Relaxed structures: Ia-3 Dy2O3(110) on F-43m InP(110)

2 cells of Dy2O3(110) on 6 of InP(110), with [001] along [1-1-1]; the film is strained by −3.5% and −3.5% in the plane and +3.4% along its normal. The learned potential PET-MAD placed the film on the substrate, for up to three pairs of terminations. DFT then relaxed up to 6 Å on each side of the interface, with the rest of the substrate held and the rest of the film rigid, and the same atoms of each slab alone.

The strained slab of Ia-3 Dy2O3(110) alone (80 Dy and 120 O atoms), relaxed in r2SCAN+rVV10:
200
Lattice="8.3241 5.886 0 -8.3241 11.772 0 0 0 32" pbc="T T F"
Dy 3.474 2.934 7.132
O 0.802 8.22 7.11
O -7.522 11.163 7.11
Dy 3.473 11.763 7.132
O -0.556 2.579 7.166
O 3.49 9.602 7.157
O -0.556 11.408 7.166
O -4.834 12.545 7.156
O 3.14 5.06 7.32
O -5.185 8.003 7.32
Dy 1.362 6.219 7.415
Dy 5.665 9.221 7.356
Dy -2.659 12.164 7.356
Dy 1.361 15.048 7.415
O -2.812 5.631 7.483
O 5.269 7.145 7.546
O -3.054 10.088 7.546
O -2.811 14.46 7.483
Dy 7.312 6.326 7.608
Dy -1.011 9.269 7.608
Dy 2.14 9.162 8.796
Dy -6.184 12.104 8.795
O 0.152 5.314 8.889
O 0.152 14.143 8.889
O 2.369 2.653 8.961
O 2.368 11.482 8.961
O 6.285 5.062 9.142
Dy 4.298 6.009 9.086
O -2.039 8.005 9.141
Dy -4.026 8.952 9.085
Dy 0.136 3.115 9.186
O 2.287 7.01 9.206
O -6.037 9.953 9.205
Dy 0.136 11.944 9.187
O -2.07 3.578 9.448
O -2.07 12.407 9.448
O 0.072 0.924 9.483
Dy -1.897 5.879 9.499
O 0.072 9.753 9.483
Dy -1.897 14.708 9.499
Dy 1.294 5.876 10.878
O 5.28 7.006 10.95
O 2.994 9.403 10.945
O -3.044 9.949 10.949
O -5.33 12.346 10.944
Dy 1.294 14.705 10.878
O 3.375 5.018 11.006
O -4.949 7.961 11.006
Dy 2.935 2.872 11.133
Dy 7.154 5.886 11.122
Dy -1.17 8.829 11.122
Dy 2.935 11.701 11.134
O 0.815 3.741 11.275
O -3.23 5.523 11.251
O -0.692 6.69 11.296
O 0.815 12.57 11.275
O -3.23 14.352 11.251
O -0.692 15.52 11.296
Dy 5.181 9.134 11.392
Dy -3.143 12.077 11.392
O 0.11 0.834 12.73
O 0.11 9.663 12.73
Dy 4.125 6.166 12.782
O 1.902 6.748 12.82
Dy -4.2 9.109 12.782
O -6.422 9.691 12.82
O -1.681 3.848 12.984
O -1.681 12.677 12.984
O 6.076 5.282 13.122
Dy -1.964 6.038 13.052
O -2.248 8.226 13.122
Dy 2.198 8.979 13.052
Dy -6.126 11.922 13.052
Dy -1.964 14.867 13.052
O 2.495 2.382 13.283
Dy 0.271 2.962 13.322
O 2.495 11.21 13.283
Dy 0.271 11.791 13.322
O 4.285 8.296 13.374
O -4.039 11.239 13.374
Dy 7.515 5.871 14.711
Dy -0.809 8.814 14.711
O -3.231 5.399 14.827
O 3.582 5.415 14.844
O -4.742 8.358 14.844
O -3.231 14.228 14.827
O -0.708 6.547 14.872
O -0.708 15.376 14.872
Dy 1.461 6.25 14.984
Dy 5.553 9.146 14.985
Dy -2.771 12.089 14.985
Dy 1.461 15.079 14.984
O -0.908 2.111 15.143
O 1.016 4.106 15.097
O 1.379 8.53 15.126
O -0.908 10.94 15.143
O -6.945 11.473 15.126
O 1.016 12.935 15.097
Dy 3.118 3.255 15.258
Dy 3.118 12.084 15.258
Dy -2.035 6.225 16.646
O 4.327 8.232 16.594
O -3.997 11.175 16.594
Dy -2.035 15.054 16.646
O 6.483 5.571 16.686
O -1.841 8.514 16.686
O 2.085 2.097 16.848
O 2.085 10.926 16.848
Dy 0.115 3.094 16.918
Dy 4.279 6.035 16.917
Dy -4.045 8.978 16.917
Dy 0.115 11.923 16.918
O -1.855 4.091 16.988
O -1.855 12.92 16.988
O 2.074 6.501 17.147
O -6.25 9.444 17.147
O 4.23 3.839 17.241
O -4.094 6.782 17.241
Dy 2.269 8.79 17.186
Dy -6.055 11.734 17.186
Dy 5.437 8.817 18.577
Dy -2.887 11.76 18.577
O -0.783 2.08 18.738
O 1.142 4.076 18.691
O -1.145 6.484 18.708
O -0.783 10.909 18.738
O 1.142 12.905 18.691
O -1.145 15.314 18.708
Dy 3.002 2.927 18.849
Dy 7.097 5.823 18.849
Dy -1.227 8.766 18.849
Dy 3.002 11.756 18.849
O 4.975 6.657 18.991
O 0.942 8.468 18.962
O -3.349 9.6 18.991
O 3.464 9.615 19.007
O -7.382 11.411 18.962
O -4.86 12.558 19.007
Dy 1.043 6.204 19.123
Dy 1.043 15.033 19.123
O 4.274 3.794 20.446
O -4.05 6.737 20.446
Dy -0.047 3.223 20.525
Dy -0.047 12.052 20.525
O -2.261 3.799 20.555
O -2.261 12.628 20.555
O 2.485 6.795 20.725
O -5.84 9.738 20.725
O 1.906 2.338 20.835
Dy -1.954 6.04 20.772
Dy 2.179 8.976 20.778
O 1.906 11.167 20.835
Dy -6.146 11.919 20.778
Dy -1.954 14.869 20.772
O 6.67 5.331 21.045
Dy 4.447 5.906 21.029
O -1.654 8.274 21.045
Dy -3.877 8.849 21.029
O 0.138 5.357 21.121
O 0.138 14.186 21.121
Dy 3.325 2.907 22.441
Dy 3.325 11.736 22.441
O -0.589 2.453 22.593
O 0.93 8.36 22.597
O 3.455 9.49 22.556
O -7.394 11.303 22.597
O -0.589 11.282 22.593
O -4.87 12.433 22.556
Dy 5.607 9.165 22.74
Dy -2.717 12.108 22.74
O -2.775 5.59 22.832
Dy 1.378 6.226 22.793
O -2.775 14.419 22.832
Dy 1.378 15.055 22.793
O 3.249 5.06 22.852
O 5.182 7.003 22.879
O -5.075 8.003 22.852
O -3.142 9.946 22.879
Dy 7.269 6.143 23.166
Dy -1.055 9.086 23.166
O 0.1 5.311 24.294
Dy 2.078 9.211 24.34
Dy -6.246 12.154 24.34
O 0.1 14.14 24.294
O 2.299 2.645 24.352
O 2.299 11.474 24.352
Dy 4.219 5.984 24.497
Dy -4.105 8.927 24.497
Dy 0.125 3.063 24.572
Dy 0.125 11.892 24.572
O 6.098 4.947 24.723
O 2.504 7.157 24.735
O -2.226 7.89 24.723
O -5.82 10.1 24.735
Dy -1.873 5.761 24.771
Dy -1.873 14.59 24.771
O 0.094 0.942 24.911
O -2.108 3.603 24.854
O 0.094 9.771 24.911
O -2.108 12.432 24.854

The interface (80 Dy, 66 In, 120 O and 66 P atoms), relaxed in r2SCAN+rVV10:
332
Lattice="8.3241 5.886 0 -8.3241 11.772 0 0 0 56" pbc="T T F"
P -2.083 4.235 7.359
P 2.079 4.235 7.359
P -6.245 10.121 7.359
P -2.083 10.121 7.359
P 2.079 10.121 7.359
P -2.083 16.007 7.359
In -0.003 5.468 8.02
In 4.159 5.468 8.02
In -4.165 11.354 8.02
In -0.003 11.354 8.02
In 4.16 11.354 8.02
In -0.003 17.24 8.02
In 2.084 2.93 9.579
In -2.079 8.816 9.579
In 2.084 8.816 9.579
In 6.246 8.816 9.579
In -2.079 14.702 9.579
In 2.084 14.702 9.579
P 0.002 1.466 9.68
P -4.16 7.352 9.68
P 0.002 7.352 9.68
P 4.164 7.352 9.68
P -4.16 13.238 9.68
P 0.002 13.238 9.68
P -2.08 4.383 11.713
P 2.082 4.383 11.713
P -6.242 10.269 11.713
P -2.08 10.269 11.713
P 2.082 10.269 11.713
P -2.08 16.155 11.713
In 0.002 5.865 11.773
In 4.164 5.865 11.773
In -4.16 11.752 11.773
In 0.002 11.752 11.773
In 4.164 11.752 11.773
In 0.002 17.638 11.773
P 0 1.472 13.819
In -2.081 2.943 13.819
In 2.081 2.943 13.819
P -4.162 7.358 13.819
P 0 7.358 13.819
P 4.162 7.358 13.819
In -6.243 8.829 13.819
In -2.081 8.829 13.819
In 2.081 8.829 13.819
P -4.162 13.244 13.819
P 0 13.244 13.819
In -2.081 14.715 13.819
In 0 0 15.9
P -2.081 4.415 15.9
P 2.081 4.415 15.9
P 6.243 4.414 15.9
In -4.162 5.886 15.9
In 0 5.886 15.9
In 4.162 5.886 15.9
P -6.243 10.301 15.9
P -2.081 10.301 15.9
P 2.081 10.301 15.9
In -4.162 11.772 15.9
In 0 11.772 15.9
P 0 1.472 17.982
In -2.081 2.943 17.982
In 2.081 2.943 17.982
P -4.162 7.358 17.982
P 0 7.358 17.982
P 4.162 7.358 17.982
In -6.243 8.829 17.982
In -2.081 8.829 17.982
In 2.081 8.829 17.982
P -4.162 13.244 17.982
P 0 13.244 17.982
In -2.081 14.715 17.982
In 0 0 20.062
P -2.081 4.415 20.062
P 2.081 4.415 20.062
P 6.243 4.414 20.062
In -4.162 5.886 20.062
In 0 5.886 20.062
In 4.162 5.886 20.062
P -6.243 10.301 20.062
P -2.081 10.301 20.062
P 2.081 10.301 20.062
In -4.162 11.772 20.062
In 0 11.772 20.062
P 0 1.472 22.143
In -2.081 2.943 22.143
In 2.081 2.943 22.143
P -4.162 7.358 22.143
P 0 7.358 22.143
P 4.162 7.358 22.143
In -6.243 8.829 22.143
In -2.081 8.829 22.143
In 2.081 8.829 22.143
P -4.162 13.244 22.143
P 0 13.244 22.143
In -2.081 14.715 22.143
P -2.076 4.402 24.239
In 4.14 5.884 24.223
In 8.26 5.906 24.211
P -2.069 10.298 24.207
P -6.266 10.384 24.161
In 0.031 11.729 24.16
In 4.157 11.736 24.183
P -2.116 16.159 24.238
P 2.059 4.393 24.256
In -0.004 5.906 24.272
P 2.096 10.238 24.27
In -4.148 11.789 24.251
P -4.152 7.501 26.135
P 0.047 13.346 26.14
In -6.222 8.953 26.235
P -0.092 1.49 26.334
P 4.183 7.342 26.346
In -1.984 8.83 26.302
In -2.154 14.622 26.298
In 2.044 2.914 26.356
In -2.144 3.063 26.425
P 0.035 7.289 26.432
In 2.088 8.798 26.427
P -4.241 13.175 26.404
In 0.141 11.509 27.806
In -0.132 17.194 27.91
In 4.214 5.454 28.023
In 3.975 11.904 28.094
P -1.997 10.36 28.292
In -4.25 11.498 28.396
P -2.201 4.463 28.522
In 0.001 5.75 28.542
P -6.325 10.098 28.515
P -2.121 15.819 28.539
P 2.096 4.174 28.571
P 2.1 10.185 28.553
O -4.735 6.926 30.008
O 0.553 6.642 30.412
O -4.153 11.969 30.538
O 6.397 6.285 30.807
Dy -3.794 14.189 30.827
Dy 4.331 10.913 30.923
Dy 6.452 8.435 31.048
O 4.174 8.784 30.98
O -1.948 9.065 30.972
Dy -1.859 11.282 31.029
Dy 2.206 14.24 31.017
O 0.412 15.33 31.129
O 4.148 4.476 31.234
Dy 2.248 5.439 31.217
Dy 0.117 8.634 31.29
O 0.244 2.033 31.412
O 0.206 10.876 31.382
Dy 0.043 17.431 31.409
O -1.975 13.462 31.55
O -2.023 4.761 31.638
O -5.035 9.319 32.643
Dy 5.293 5.679 32.656
O 1.216 4.508 32.826
Dy -2.916 8.634 32.783
O 1.312 13.316 32.8
O -4.765 13.82 32.783
O 3.129 6.468 32.916
O 3.493 10.954 32.906
Dy -4.705 11.576 32.867
Dy -0.593 14.453 32.925
Dy 3.603 8.591 33.045
Dy -0.687 5.566 33.07
O -0.953 7.705 33.106
O 1.434 8.929 33.103
O -2.598 10.748 33.111
O -6.834 11.821 33.148
Dy 1.34 2.318 33.237
O 5.749 7.821 33.152
O -1.071 16.618 33.154
Dy 1.288 11.176 33.261
O -1.861 13.603 34.633
Dy 2.452 14.175 34.608
O 4.664 4.748 34.695
O -1.894 4.783 34.669
Dy 2.446 5.301 34.695
O -3.647 7.696 34.708
O -0.079 1.765 34.864
Dy 0.235 8.381 34.937
O -0.117 10.566 34.876
Dy -3.947 14.286 34.894
Dy 0.2 17.224 34.941
O 0.486 6.186 35.03
Dy 4.326 11.348 34.972
O 0.499 15.033 34.979
O -4.293 12.017 35.078
O 2.282 3.19 35.241
Dy 6.283 8.526 35.207
O 4.055 9.139 35.2
Dy -2.053 11.496 35.205
O 2.239 12.091 35.259
Dy -0.959 5.623 36.59
Dy -0.959 14.452 36.59
O 2.972 6.081 36.721
O -5.352 9.024 36.721
O 1.464 9.04 36.704
O -6.86 11.983 36.704
O -1.06 7.89 36.751
O -1.06 16.719 36.751
Dy 1 2.348 36.862
Dy 5.096 5.243 36.862
Dy -3.228 8.186 36.862
Dy 1 11.177 36.862
O -0.864 3.497 37.021
O -3.149 5.907 37.004
O 5.538 7.387 36.975
O -2.786 10.33 36.975
O -0.864 12.326 37.021
O -3.149 14.736 37.004
Dy 3.437 8.238 37.136
Dy -4.887 11.181 37.136
O 2.225 3.261 38.472
Dy 0.266 8.213 38.525
O 2.225 12.091 38.472
Dy 0.266 17.042 38.525
O 0.074 5.923 38.563
O 0.074 14.752 38.563
O 4.47 9.398 38.727
O -3.854 12.341 38.727
Dy 2.276 5.458 38.794
Dy 6.44 8.4 38.795
Dy -1.884 11.344 38.795
Dy 2.276 14.287 38.794
O 0.084 1.518 38.865
O 0.084 10.347 38.865
O 4.479 4.994 39.026
O -3.845 7.937 39.026
O 2.328 7.654 39.116
O -5.996 10.597 39.116
Dy 4.285 11.533 39.065
Dy -4.039 14.476 39.065
Dy 1.118 2.679 40.453
Dy 1.118 11.508 40.453
O -0.985 3.529 40.615
O 5.416 7.419 40.569
O -0.623 7.951 40.587
O -2.908 10.362 40.569
O -0.985 12.358 40.615
O -0.623 16.78 40.587
Dy -0.543 5.673 40.726
Dy 3.552 8.566 40.728
Dy -4.772 11.509 40.728
Dy -0.543 14.502 40.726
O -2.712 5.969 40.839
O -2.712 14.798 40.839
O 1.58 4.836 40.868
O 3.09 10.705 40.886
O -5.234 13.648 40.886
O 1.58 13.665 40.868
Dy 5.511 5.291 41
Dy -2.813 8.234 41
O 2.282 7.715 42.337
O -6.042 10.658 42.337
O 0.492 1.805 42.428
Dy 6.593 8.271 42.388
O 0.492 10.634 42.428
Dy -1.731 11.214 42.388
O 4.075 4.703 42.59
O -4.249 7.646 42.59
Dy 0.195 8.402 42.66
O 4.641 9.153 42.731
Dy 4.357 11.342 42.66
O -3.683 12.096 42.731
Dy -3.966 14.285 42.66
Dy 0.195 17.231 42.66
Dy 2.122 5.588 42.929
O -0.101 6.168 42.889
Dy 2.122 14.417 42.929
O -0.101 14.997 42.889
O 6.432 6.144 42.983
O -1.892 9.087 42.983
Dy 3.181 8.557 44.328
Dy -5.143 11.5 44.328
O -1.189 3.156 44.44
O -2.693 6.112 44.419
O -1.189 11.985 44.44
O -2.693 14.941 44.419
O 3.09 10.833 44.459
O -5.234 13.776 44.459
Dy 0.929 2.297 44.582
Dy 5.159 5.311 44.6
Dy -3.165 8.254 44.6
Dy 0.929 11.126 44.582
O 1.37 4.445 44.718
O 1.37 13.274 44.718
Dy -0.712 5.303 44.841
O 3.283 6.431 44.76
O 0.985 8.832 44.772
O -5.041 9.374 44.76
O -7.339 11.775 44.772
Dy -0.712 14.132 44.841
O 6.398 6.228 46.237
O -1.926 9.171 46.237
Dy 4.418 11.186 46.229
Dy -3.906 14.129 46.229
O 4.242 8.891 46.27
O -4.082 11.834 46.27
O 0.292 6.445 46.509
Dy 6.452 8.422 46.538
Dy -1.872 11.365 46.538
O 0.292 15.274 46.509
O 4.271 4.482 46.581
Dy 2.294 5.448 46.63
O -4.053 7.425 46.581
Dy 2.294 14.277 46.63
O 0.367 2.082 46.762
O -1.849 4.734 46.83
O 0.367 10.911 46.762
O -1.849 13.563 46.83
Dy 0.141 8.59 46.928
Dy 0.141 17.419 46.928
Dy 5.305 5.746 48.13
Dy -3.019 8.689 48.13
O 3.267 6.56 48.185
O -5.057 9.503 48.185
Dy -0.646 5.64 48.317
O 3.539 10.931 48.255
O -4.785 13.874 48.255
Dy -0.646 14.469 48.317
O 1.135 4.486 48.417
Dy 3.654 8.641 48.378
Dy -4.67 11.584 48.378
O 1.135 13.315 48.417
Dy 1.49 2.366 48.595
O -1.218 7.63 48.626
O 5.758 7.892 48.555
O 1.482 9.041 48.579
O -2.566 10.835 48.555
Dy 1.49 11.196 48.595
O -6.842 11.984 48.579
O -1.218 16.459 48.626

The strained slab of Ia-3 Dy2O3(110) alone (80 Dy and 120 O atoms), relaxed in r2SCAN+rVV10:
200
Lattice="8.3241 5.886 0 -8.3241 11.772 0 0 0 32" pbc="T T F"
O 6.415 6.265 7.095
O -1.909 9.208 7.095
O 4.221 8.902 7.168
Dy 4.437 11.073 7.244
O -4.103 11.845 7.168
Dy -3.886 14.016 7.244
O 4.106 4.375 7.304
O 0.493 6.589 7.275
O -4.218 7.318 7.304
O 0.493 15.418 7.276
Dy 2.211 5.405 7.523
Dy 6.445 8.381 7.455
Dy -1.879 11.324 7.455
Dy 2.211 14.235 7.523
O 0.295 2.09 7.661
Dy 0.071 8.639 7.681
O 0.296 10.919 7.661
Dy 0.071 17.469 7.681
O -1.931 4.748 7.755
O -1.931 13.577 7.755
Dy 5.264 5.573 8.835
Dy -3.059 8.516 8.835
O 3.171 6.426 9.128
O -5.152 9.369 9.128
O 1.246 4.492 9.16
Dy -0.621 5.662 9.227
O 3.547 10.894 9.171
O 1.246 13.322 9.16
O -4.777 13.837 9.171
Dy -0.621 14.491 9.227
Dy 3.601 8.587 9.27
Dy -4.723 11.53 9.269
O -1.067 7.796 9.406
O 5.73 7.757 9.417
O 1.449 8.919 9.45
O -2.593 10.7 9.417
O -6.875 11.862 9.45
O -1.067 16.625 9.406
Dy 1.331 2.331 9.57
Dy 1.331 11.16 9.57
O -1.865 4.782 10.886
O -1.865 13.611 10.886
O 4.67 4.754 10.962
Dy 2.446 5.33 10.975
O -3.654 7.697 10.962
Dy 2.446 14.16 10.975
O -0.095 1.773 11.163
Dy 0.175 8.405 11.229
O -0.095 10.602 11.163
Dy 4.369 11.354 11.231
Dy -3.955 14.297 11.231
Dy 0.175 17.234 11.229
O 0.477 6.221 11.279
O 0.477 15.05 11.279
O 4.056 9.113 11.443
O -4.268 12.055 11.442
Dy 6.274 8.541 11.483
Dy -2.05 11.484 11.483
O 2.274 3.223 11.553
O 2.274 12.052 11.553
Dy -0.962 5.629 12.877
Dy -0.962 14.458 12.877
O 2.97 6.087 13.008
O -1.063 7.896 13.038
O -5.355 9.03 13.008
O 1.461 9.046 12.991
O -6.863 11.989 12.991
O -1.063 16.725 13.038
Dy 0.998 2.354 13.149
Dy 5.093 5.249 13.149
Dy -3.231 8.192 13.149
Dy 0.998 11.183 13.149
O -0.867 3.503 13.307
O -3.152 5.913 13.291
O 5.535 7.393 13.262
O -2.789 10.336 13.262
O -0.867 12.332 13.307
O -3.152 14.742 13.291
Dy 3.434 8.244 13.423
Dy -4.89 11.187 13.423
O 2.222 3.268 14.759
O 0.071 5.929 14.85
Dy 0.263 8.219 14.811
O 2.222 12.097 14.759
O 0.071 14.758 14.85
Dy 0.263 17.048 14.811
O 4.467 9.404 15.014
O -3.857 12.347 15.014
Dy 2.273 5.464 15.081
Dy 6.437 8.406 15.082
Dy -1.887 11.35 15.082
Dy 2.273 14.293 15.081
O 0.081 1.524 15.152
O 0.081 10.353 15.152
O 4.476 5 15.313
O -3.848 7.943 15.313
O 2.325 7.66 15.403
O -5.999 10.603 15.403
Dy 4.283 11.539 15.352
Dy -4.041 14.482 15.352
Dy 1.116 2.685 16.74
Dy 1.116 11.514 16.74
O -0.988 3.535 16.902
O 5.413 7.425 16.856
O -0.626 7.957 16.874
O -2.911 10.368 16.856
O -0.988 12.364 16.902
O -0.626 16.786 16.874
Dy -0.545 5.679 17.013
Dy 3.549 8.572 17.015
Dy -4.775 11.515 17.015
Dy -0.545 14.508 17.013
O -2.715 5.975 17.126
O -2.715 14.804 17.126
O 1.578 4.842 17.155
O 3.087 10.711 17.173
O -5.237 13.654 17.173
O 1.578 13.671 17.155
Dy 5.508 5.297 17.287
Dy -2.816 8.24 17.287
O 2.279 7.721 18.623
O -6.045 10.664 18.623
O 0.489 1.811 18.715
Dy 6.59 8.277 18.675
O 0.489 10.64 18.715
Dy -1.734 11.22 18.675
O 4.072 4.709 18.877
O -4.252 7.652 18.877
Dy 0.192 8.408 18.947
Dy 4.355 11.348 18.947
Dy -3.969 14.291 18.947
Dy 0.192 17.237 18.947
O 4.638 9.159 19.018
O -3.686 12.102 19.018
Dy 2.119 5.594 19.216
O -0.104 6.174 19.176
Dy 2.119 14.423 19.216
O -0.104 15.003 19.176
O 6.429 6.15 19.27
O -1.895 9.093 19.27
Dy 3.178 8.563 20.614
Dy -5.146 11.506 20.614
O -1.191 3.162 20.727
O -2.696 6.118 20.706
O 3.087 10.839 20.745
O -1.191 11.991 20.727
O -5.237 13.782 20.745
O -2.696 14.947 20.706
Dy 0.926 2.303 20.869
Dy 5.157 5.316 20.886
Dy -3.167 8.26 20.886
Dy 0.926 11.132 20.869
O 1.367 4.451 21.004
O 3.28 6.437 21.047
O -5.044 9.38 21.047
O 1.367 13.28 21.004
Dy -0.714 5.309 21.128
O 0.982 8.838 21.058
O -7.342 11.781 21.058
Dy -0.714 14.138 21.128
O 6.395 6.234 22.524
O -1.929 9.177 22.524
Dy 4.415 11.192 22.515
Dy -3.909 14.135 22.515
O 4.239 8.897 22.557
O -4.085 11.84 22.557
O 0.289 6.451 22.796
Dy 6.449 8.428 22.824
Dy -1.875 11.371 22.824
O 0.289 15.28 22.796
O 4.268 4.488 22.868
Dy 2.291 5.454 22.916
O -4.056 7.431 22.868
Dy 2.291 14.283 22.916
O 0.364 2.088 23.049
O 0.364 10.917 23.049
O -1.852 4.74 23.117
O -1.852 13.569 23.117
Dy 0.138 8.596 23.214
Dy 0.139 17.425 23.214
Dy 5.302 5.752 24.417
Dy -3.022 8.695 24.417
O 3.264 6.566 24.471
O -5.06 9.509 24.471
O 3.536 10.937 24.542
O -4.788 13.88 24.542
Dy -0.648 5.646 24.603
Dy -0.648 14.475 24.603
O 1.132 4.492 24.704
Dy 3.652 8.647 24.665
Dy -4.672 11.59 24.665
O 1.132 13.321 24.704
O 5.755 7.898 24.842
O -2.569 10.841 24.842
Dy 1.488 2.373 24.881
O -1.221 7.636 24.913
O 1.479 9.047 24.866
Dy 1.488 11.202 24.881
O -6.845 11.99 24.866
O -1.221 16.465 24.913
